Relaxed structures: GaAs0.375Sb0.625/In0.5Ga0.5As on GaAs0.375Sb0.625(001)

Each layer is strained to the substrate's lattice, and an alloy is one quasirandom cell.

Bulk In0.5Ga0.5As, strained in its (001) plane (16 As, 8 Ga and 8 In atoms), relaxed in r2SCAN+rVV10:
32
Lattice="8.3962 0 0 0 8.3962 0 0 0 11.5924" pbc="T T T"
Ga 4.229 4.231 0.672
Ga 8.361 4.234 0.653
Ga 4.233 8.361 0.688
In 8.361 8.361 0.675
As 2.095 4.2 1.949
As 2.206 0.004 2.062
As 6.296 4.301 2.061
As 6.189 8.291 2.176
In 2.141 2.141 3.571
In 6.261 2.135 3.576
In 2.135 6.261 3.565
Ga 6.258 6.257 3.566
As 8.287 6.296 4.951
As 0.005 2.095 5.072
As 4.305 6.189 5.072
As 4.2 2.207 5.191
Ga 4.236 4.235 6.577
In 8.36 4.236 6.567
In 4.236 8.36 6.578
In 8.355 8.355 6.573
As 2.204 4.305 7.967
As 6.193 4.201 8.081
As 2.097 8.287 8.081
As 6.296 0.005 8.196
In 2.134 2.133 9.468
Ga 6.259 2.137 9.489
Ga 2.138 6.259 9.457
Ga 6.265 6.266 9.473
As 0.004 6.193 10.759
As 8.291 2.203 10.867
As 4.201 6.296 10.869
As 4.301 2.097 10.976

A superlattice of the two layers (35 As, 36 Ga, 12 In and 13 Sb atoms), relaxed in r2SCAN:
96
Lattice="8.3962 0 0 0 8.3962 0 0 0 35.1996" pbc="T T T"
Ga 4.116 0.014 0.771
Ga 0.085 4.218 0.803
Ga 4.117 4.19 0.803
Ga 0.085 8.376 0.797
As 2.109 4.206 2.246
As 2.115 8.388 2.233
Sb 6.284 0.011 2.262
Sb 6.29 4.187 2.276
Ga 2.164 6.299 3.621
Ga 2.105 2.097 3.65
Ga 6.297 2.096 3.83
Ga 6.201 6.3 3.782
As 0.035 2.098 5.12
As 4.165 2.099 5.113
As 4.151 6.299 5.127
Sb 0.021 6.301 5.186
Ga 4.174 0.008 6.494
Ga 4.174 4.192 6.494
Ga 0.016 0.131 6.607
Ga 0.016 4.07 6.606
Sb 2.13 0.044 8.123
Sb 6.262 0.041 8.118
Sb 2.131 4.158 8.127
Sb 6.261 4.16 8.121
Ga 2.098 6.301 9.61
Ga 2.207 2.098 9.733
Ga 6.304 6.301 9.656
Ga 6.181 2.099 9.767
Sb 0.028 2.102 11.217
As 4.163 2.093 11.207
Sb 0.039 6.301 11.219
Sb 4.169 6.306 11.195
Ga 4.111 4.091 12.65
Ga 4.114 0.11 12.683
Ga 0.115 0.011 12.795
Ga 0.115 4.195 12.793
As 2.153 0.044 14.205
Sb 6.275 0.043 14.201
As 2.169 4.163 14.181
Sb 6.255 4.165 14.17
Ga 2.233 6.292 15.518
Ga 2.137 2.116 15.661
Ga 6.146 6.291 15.668
Ga 6.292 2.118 15.793
Sb 0.027 6.234 16.968
As 4.195 2.094 17.132
As 0.029 2.18 17.064
As 4.155 6.302 17.096
Ga 0.009 4.149 18.531
Ga 4.188 4.206 18.48
Ga 4.19 8.385 18.507
In 0.005 0.062 18.61
As 2.113 4.181 19.852
As 6.28 4.259 19.878
As 2.235 0.014 19.987
As 6.162 8.315 20.01
Ga 6.25 6.246 21.391
In 2.165 2.143 21.496
In 6.236 2.132 21.462
In 2.135 6.253 21.458
As 8.27 6.29 22.819
As 4.318 6.181 22.95
As 8.39 2.091 22.955
As 4.211 2.204 23.121
Ga 4.241 4.242 24.487
In 8.353 4.234 24.456
In 4.239 8.343 24.484
In 8.346 8.346 24.463
As 2.199 4.306 25.875
As 6.195 4.203 25.989
As 2.091 8.281 25.989
As 6.297 0 26.106
In 2.133 2.131 27.388
Ga 6.258 2.139 27.402
Ga 2.137 6.255 27.381
Ga 6.264 6.262 27.388
As 8.391 6.183 28.678
As 8.283 2.21 28.791
As 4.21 6.292 28.802
As 4.309 2.098 28.908
Ga 4.242 4.231 30.217
Ga 8.349 4.239 30.189
Ga 4.25 8.358 30.222
In 8.345 8.354 30.17
As 2.089 4.207 31.468
As 2.186 8.39 31.542
As 6.303 4.312 31.653
As 6.215 8.28 31.731
In 2.095 2.121 33.047
In 6.296 2.117 33.145
In 2.117 6.276 33.073
Ga 6.279 6.275 33.191
As 4.241 6.279 34.63
As 8.353 6.295 34.597
As 0.043 2.1 34.676
As 4.15 2.117 34.654
